Relaxed structures: R-3c LaCuO3(01-12) on C2/c Y2MoO6(100)

2 cells of LaCuO3(01-12) on 1 of Y2MoO6(100), with [01-1-1] along [001]; the film is strained by +0.4% and −1.2% in the plane and +0.6% along its normal. The learned potential PET-MAD placed the film on the substrate, for up to three pairs of terminations. DFT then relaxed up to 6 Å on each side of the interface, with the rest of the substrate held and the rest of the film rigid, and the same atoms of each slab alone.

The interface (12 Cu, 12 La, 12 Mo, 108 O and 24 Y atoms), relaxed in r2SCAN+rVV10:
168
Lattice="5.3349 0 0 0 10.9804 0 0 0 48" pbc="T T F"
O 3.603 5.005 6.786
O 0.936 5.978 6.789
O 0.017 2.882 6.885
O 2.686 8.1 6.885
Mo 4.388 4.005 7.9
Mo 1.724 6.979 7.899
Y 1.41 1.5 8.077
Y 4.078 9.481 8.077
O 3.019 3.053 8.694
O 0.352 7.928 8.694
O 2.925 0.168 8.904
O 0.258 10.813 8.898
O 5.158 5.09 9.165
O 2.49 5.893 9.167
O 0.397 2.539 9.524
O 3.063 8.442 9.523
Y 1.598 4.097 10.432
Y 4.266 6.885 10.43
Y 4.227 1.208 10.476
Y 1.561 9.774 10.473
O 2.837 2.594 11.577
O 0.168 8.388 11.576
O 3.375 5.149 11.703
O 0.707 5.832 11.703
O 0.273 0.193 11.857
O 2.94 10.788 11.857
O 0.076 3.07 12.101
O 2.744 7.911 12.101
Mo 4.012 3.936 12.854
Mo 1.344 7.044 12.854
Y 1.73 1.275 13.078
Y 4.397 9.706 13.078
O 2.785 3.242 14.014
O 0.117 7.738 14.014
O 4.827 4.932 14.113
O 2.159 6.049 14.113
O 3.52 0.559 14.562
O 0.852 10.422 14.562
O 0.227 2.248 14.66
O 2.895 8.732 14.66
Y 1.282 4.216 15.597
Y 3.95 6.765 15.597
Mo 4.335 1.554 15.821
Mo 1.667 9.427 15.821
O 2.936 2.421 16.574
O 0.268 8.56 16.574
O 2.734 5.289 16.79
O 0.066 5.691 16.79
O 4.976 0.342 16.971
O 2.309 10.639 16.971
O 0.18 2.897 17.079
O 2.848 8.083 17.079
Y 1.448 1.484 18.209
Y 4.116 4.308 18.209
Y 1.448 6.672 18.209
Y 4.116 9.496 18.209
O 2.717 2.897 19.339
O 0.049 8.083 19.339
O 3.255 0.342 19.447
O 0.588 10.639 19.447
O 0.163 5.289 19.628
O 2.831 5.691 19.628
O 5.296 2.421 19.845
O 2.629 8.56 19.845
Mo 3.897 1.554 20.598
Mo 1.23 9.427 20.598
Y 1.615 4.216 20.822
Y 4.282 6.765 20.822
O 2.67 2.248 21.758
O 0.002 8.732 21.758
O 4.712 0.559 21.856
O 2.045 10.422 21.856
O 3.405 4.932 22.306
O 0.738 6.049 22.306
O 0.113 3.242 22.404
O 2.78 7.738 22.404
Y 1.167 1.275 23.341
Y 3.835 9.706 23.341
Mo 4.22 3.936 23.564
Mo 1.553 7.044 23.564
O 2.836 3.056 24.32
O 0.169 7.925 24.321
O 2.613 0.197 24.541
O 5.281 10.783 24.541
O 4.898 5.153 24.661
O 2.23 5.827 24.661
O 0.08 2.587 24.87
O 2.748 8.393 24.87
Y 3.995 1.184 25.933
Y 1.327 9.794 25.932
Y 1.37 4.056 25.968
Y 4.038 6.922 25.969
O 3.187 5.062 27
O 0.519 5.915 27.001
O 2.694 2.634 27.09
O 0.028 8.344 27.091
O 0.029 0.204 27.412
O 2.697 10.773 27.413
O 0.027 3.17 27.861
O 2.697 7.806 27.863
Mo 3.832 4.003 28.357
Mo 1.165 6.973 28.357
Y 1.536 1.354 28.484
Y 4.204 9.622 28.484
O 4.354 5.357 29.312
O 1.687 5.617 29.311
O 3.002 2.963 29.643
O 0.335 8.011 29.644
O 1.062 0.822 30.52
O 3.73 10.151 30.521
La 4.377 1.372 31.562
O 4.617 4.307 31.586
O 1.95 6.662 31.586
La 1.71 9.598 31.562
La 1.802 4.263 31.673
La 4.47 6.706 31.673
O 2.987 2.783 33.141
O 0.32 8.187 33.139
O 0.408 2.58 33.181
O 3.075 8.389 33.182
O 3.211 0.103 33.305
O 0.543 10.866 33.302
Cu 1.779 1.348 33.357
Cu 4.446 9.621 33.357
Cu 4.519 4.07 33.458
Cu 1.851 6.899 33.458
O 0.603 5.431 33.608
O 3.27 5.538 33.609
O 4.503 3.786 35.33
O 1.83 7.183 35.331
La 4.467 1.333 35.426
O 1.855 1.539 35.413
O 4.528 9.431 35.412
La 1.799 9.635 35.426
La 1.833 4.061 35.457
La 4.5 6.906 35.457
O 0.402 0.124 37.072
O 3.069 5.355 37.066
O 0.402 5.614 37.072
O 3.069 10.845 37.066
Cu 1.867 1.374 37.293
Cu 4.535 4.103 37.292
Cu 1.867 6.864 37.293
Cu 4.535 9.594 37.292
O 3.369 2.569 37.399
O 0.699 2.911 37.404
O 3.369 8.059 37.399
O 0.699 8.401 37.404
O 1.875 1.2 39.134
O 4.537 4.272 39.137
O 1.875 6.691 39.134
O 4.537 9.762 39.137
La 4.57 1.359 39.375
La 1.903 4.118 39.375
La 4.57 6.85 39.375
La 1.903 9.608 39.375
O 0.552 2.729 40.95
O 3.217 2.745 40.953
O 0.552 8.219 40.95
O 3.217 8.235 40.953
O 3.243 0.008 41.055
O 0.576 5.465 41.054
O 3.243 5.499 41.055
O 0.576 10.955 41.054
Cu 1.894 1.364 41.238
Cu 4.561 4.111 41.237
Cu 1.894 6.854 41.238
Cu 4.561 9.601 41.237

The strained slab of R-3c LaCuO3(01-12) alone (12 Cu, 12 La and 36 O atoms), relaxed in r2SCAN+rVV10:
60
Lattice="5.3349 0 0 0 10.9804 0 0 0 23.04" pbc="T T F"
O 1.87 1.089 6.511
O 4.538 4.384 6.513
O 1.879 6.574 6.509
O 4.532 9.88 6.513
La 4.468 1.258 6.972
La 1.8 4.217 6.972
La 4.464 6.744 6.971
La 1.803 9.711 6.973
O 0.441 2.669 8.442
O 3.108 2.806 8.442
O 0.44 8.158 8.435
O 3.107 8.297 8.442
Cu 1.837 1.379 8.633
Cu 4.505 4.096 8.632
Cu 1.837 6.868 8.631
Cu 4.505 9.586 8.631
O 3.23 0.054 8.755
O 0.563 5.421 8.751
O 3.23 5.544 8.755
O 0.564 10.911 8.752
O 1.854 1.604 10.615
O 4.526 3.87 10.614
O 1.852 7.095 10.615
O 4.527 9.359 10.612
La 4.491 1.375 10.706
La 1.823 4.097 10.706
La 4.491 6.865 10.706
La 1.823 9.586 10.706
O 0.409 0.121 12.321
O 3.076 5.352 12.315
O 0.409 5.611 12.321
O 3.076 10.842 12.315
Cu 1.874 1.371 12.542
Cu 4.542 4.101 12.542
Cu 1.874 6.862 12.542
Cu 4.542 9.591 12.542
O 3.376 2.566 12.649
O 3.376 8.056 12.649
O 0.706 2.908 12.654
O 0.706 8.398 12.654
O 1.882 1.198 14.384
O 4.544 4.269 14.386
O 1.882 6.688 14.384
O 4.544 9.76 14.386
La 4.577 1.357 14.624
La 1.909 4.115 14.625
La 4.577 6.847 14.624
La 1.909 9.605 14.625
O 0.559 2.726 16.199
O 3.224 2.742 16.203
O 0.559 8.216 16.199
O 3.224 8.232 16.203
O 3.25 0.006 16.305
O 0.583 5.462 16.303
O 3.25 5.496 16.305
O 0.583 10.953 16.303
Cu 1.901 1.361 16.488
Cu 4.568 4.108 16.486
Cu 1.901 6.852 16.488
Cu 4.568 9.598 16.486

The interface (12 Cu, 12 La, 12 Mo, 108 O and 24 Y atoms), relaxed in r2SCAN+rVV10:
168
Lattice="5.3349 0 0 0 10.9804 0 0 0 48" pbc="T T F"
O 3.603 5.005 6.819
O 0.936 5.978 6.822
O 0.017 2.882 6.918
O 2.686 8.1 6.918
Mo 4.388 4.005 7.933
Mo 1.724 6.979 7.932
Y 1.41 1.5 8.11
Y 4.078 9.481 8.11
O 3.019 3.053 8.727
O 0.352 7.928 8.727
O 2.925 0.168 8.937
O 0.258 10.813 8.931
O 5.158 5.09 9.198
O 2.49 5.893 9.2
O 0.397 2.539 9.557
O 3.063 8.442 9.556
Y 4.227 1.208 10.508
Y 1.598 4.097 10.465
Y 4.266 6.885 10.463
Y 1.561 9.774 10.506
O 2.837 2.594 11.61
O 0.168 8.388 11.609
O 3.375 5.149 11.736
O 0.707 5.832 11.735
O 0.273 0.193 11.89
O 2.94 10.788 11.89
O 0.076 3.07 12.134
O 2.744 7.911 12.134
Mo 4.012 3.936 12.887
Mo 1.344 7.044 12.887
Y 1.73 1.275 13.111
Y 4.397 9.706 13.111
O 2.785 3.242 14.047
O 0.117 7.738 14.047
O 4.827 4.932 14.146
O 2.159 6.049 14.146
O 3.52 0.559 14.595
O 0.852 10.422 14.595
O 0.227 2.248 14.693
O 2.895 8.732 14.693
Y 1.282 4.216 15.63
Y 3.95 6.765 15.63
Mo 4.335 1.554 15.853
Mo 1.667 9.427 15.853
O 2.936 2.421 16.607
O 0.268 8.56 16.607
O 2.734 5.289 16.823
O 0.066 5.691 16.823
O 4.976 0.342 17.004
O 2.309 10.639 17.004
O 0.18 2.897 17.112
O 2.848 8.083 17.112
Y 1.448 1.484 18.242
Y 4.116 4.308 18.242
Y 1.448 6.672 18.242
Y 4.116 9.496 18.242
O 2.717 2.897 19.372
O 0.049 8.083 19.372
O 3.255 0.342 19.48
O 0.588 10.639 19.48
O 0.163 5.289 19.661
O 2.831 5.691 19.661
O 5.296 2.421 19.878
O 2.629 8.56 19.878
Mo 3.897 1.554 20.631
Mo 1.23 9.427 20.631
Y 1.615 4.216 20.854
Y 4.282 6.765 20.854
O 2.67 2.248 21.791
O 0.002 8.732 21.791
O 4.712 0.559 21.889
O 2.045 10.422 21.889
O 3.405 4.932 22.339
O 0.738 6.049 22.339
O 0.113 3.242 22.437
O 2.78 7.738 22.437
Y 1.167 1.275 23.373
Y 3.835 9.706 23.373
Mo 4.22 3.936 23.597
Mo 1.553 7.044 23.597
O 2.813 3.082 24.341
O 0.128 7.9 24.292
O 2.633 0.227 24.618
O 5.293 10.779 24.621
O 4.895 5.15 24.695
O 2.218 5.833 24.719
O 2.694 8.412 24.844
O 0.046 2.577 24.889
Y 4.032 6.964 25.93
Y 1.342 4.03 25.967
Y 1.364 9.806 26.031
Y 4.01 1.187 26.053
O 5.252 8.421 26.962
O 2.567 2.599 27.094
O 3.216 5.09 27.073
O 0.471 5.848 27.064
O 0.007 0.15 27.608
O 2.627 7.963 27.637
O 2.69 10.825 27.579
O 5.192 3.03 27.776
Mo 1.238 6.948 28.308
Mo 3.833 4.056 28.404
Y 4.163 9.484 28.52
Y 1.486 1.394 28.576
O 2.073 5.836 29.312
O 0.282 7.908 29.424
O 2.754 3.111 29.535
O 4.722 5.102 29.488
O 1.222 1.254 30.937
O 3.724 9.726 30.939
Cu 5.148 0.037 31.154
Cu 2.407 8.249 31.227
O 3.921 1.407 31.433
Cu 2.49 2.856 31.379
Cu 5.072 5.527 31.388
O 3.754 7.009 31.535
O 1.085 9.635 31.473
O 1.068 4.151 31.718
O 1.152 6.939 31.664
O 3.756 4.18 31.828
La 2.485 10.972 32.925
La 5.118 8.341 33.09
O 2.335 2.457 33.221
La 5.122 2.714 33.187
La 2.435 5.652 33.205
O 5.129 0.146 33.324
O 5.086 5.784 33.31
O 2.519 8.332 33.356
O 3.901 4.016 35.065
O 1.23 4.313 35.106
O 3.947 9.538 35.138
O 1.277 9.853 35.102
Cu 5.119 0.055 35.196
Cu 2.43 2.806 35.167
Cu 5.096 5.543 35.185
Cu 2.454 8.359 35.206
O 0.995 7.059 35.343
O 3.671 1.344 35.384
O 0.988 1.564 35.413
O 3.656 6.821 35.4
La 2.4 0.067 37.028
La 5.069 2.828 37.026
La 2.4 5.557 37.028
La 5.069 8.318 37.026
O 2.434 3.081 37.117
O 5.094 5.308 37.114
O 2.434 8.572 37.117
O 5.094 10.798 37.114
O 1.181 1.336 38.924
O 3.85 1.562 38.928
O 1.181 6.826 38.924
O 3.85 7.052 38.928
Cu 5.067 0.056 39.072
Cu 2.401 2.843 39.072
Cu 5.067 5.546 39.072
Cu 2.401 8.333 39.072
O 0.95 4.072 39.269
O 3.619 4.321 39.274
O 0.95 9.562 39.269
O 3.619 9.811 39.274
La 2.329 0.202 40.761
La 4.997 2.701 40.761
La 2.329 5.693 40.761
La 4.997 8.192 40.761
O 5.125 0.374 41.196
O 2.453 2.534 41.189
O 5.125 5.864 41.196
O 2.453 8.025 41.189

The strained slab of R-3c LaCuO3(01-12) alone (12 Cu, 12 La and 36 O atoms), relaxed in r2SCAN+rVV10:
60
Lattice="5.3349 0 0 0 10.9804 0 0 0 23.04" pbc="T T F"
Cu 5.136 0.073 6.552
Cu 2.469 2.81 6.553
Cu 5.136 5.563 6.553
Cu 2.469 8.301 6.553
O 1.151 1.425 6.736
O 3.819 1.459 6.737
O 1.151 6.915 6.737
O 3.819 6.95 6.737
O 1.125 4.179 6.814
O 3.792 4.196 6.814
O 1.125 9.669 6.813
O 3.792 9.686 6.813
La 2.47 0.079 8.37
La 5.138 2.805 8.369
La 2.47 5.569 8.37
La 5.138 8.296 8.369
O 5.121 0.216 8.656
O 2.452 2.668 8.655
O 5.121 5.706 8.656
O 2.452 8.159 8.655
O 3.922 4.045 10.403
O 1.253 4.329 10.407
O 3.923 9.535 10.403
O 1.254 9.819 10.407
Cu 5.116 0.059 10.5
Cu 2.45 2.826 10.5
Cu 5.116 5.549 10.5
Cu 2.45 8.316 10.5
O 3.676 1.338 10.714
O 1.011 1.547 10.716
O 3.676 6.828 10.714
O 1.011 7.037 10.716
La 2.408 0.062 12.331
La 5.078 2.822 12.33
La 2.408 5.552 12.331
La 5.078 8.313 12.33
O 2.442 3.076 12.42
O 5.102 5.302 12.417
O 2.442 8.566 12.42
O 5.102 10.793 12.417
O 1.19 1.33 14.227
O 3.859 1.557 14.231
O 1.19 6.821 14.227
O 3.859 7.047 14.231
Cu 5.075 0.051 14.375
Cu 2.409 2.838 14.375
Cu 5.075 5.541 14.375
Cu 2.409 8.328 14.375
O 0.959 4.066 14.572
O 3.628 4.316 14.578
O 0.959 9.556 14.572
O 3.628 9.806 14.578
La 2.337 0.197 16.064
La 5.005 2.696 16.065
La 2.337 5.687 16.064
La 5.005 8.186 16.065
O 5.134 0.368 16.499
O 2.462 2.529 16.492
O 5.134 5.858 16.499
O 2.462 8.019 16.492
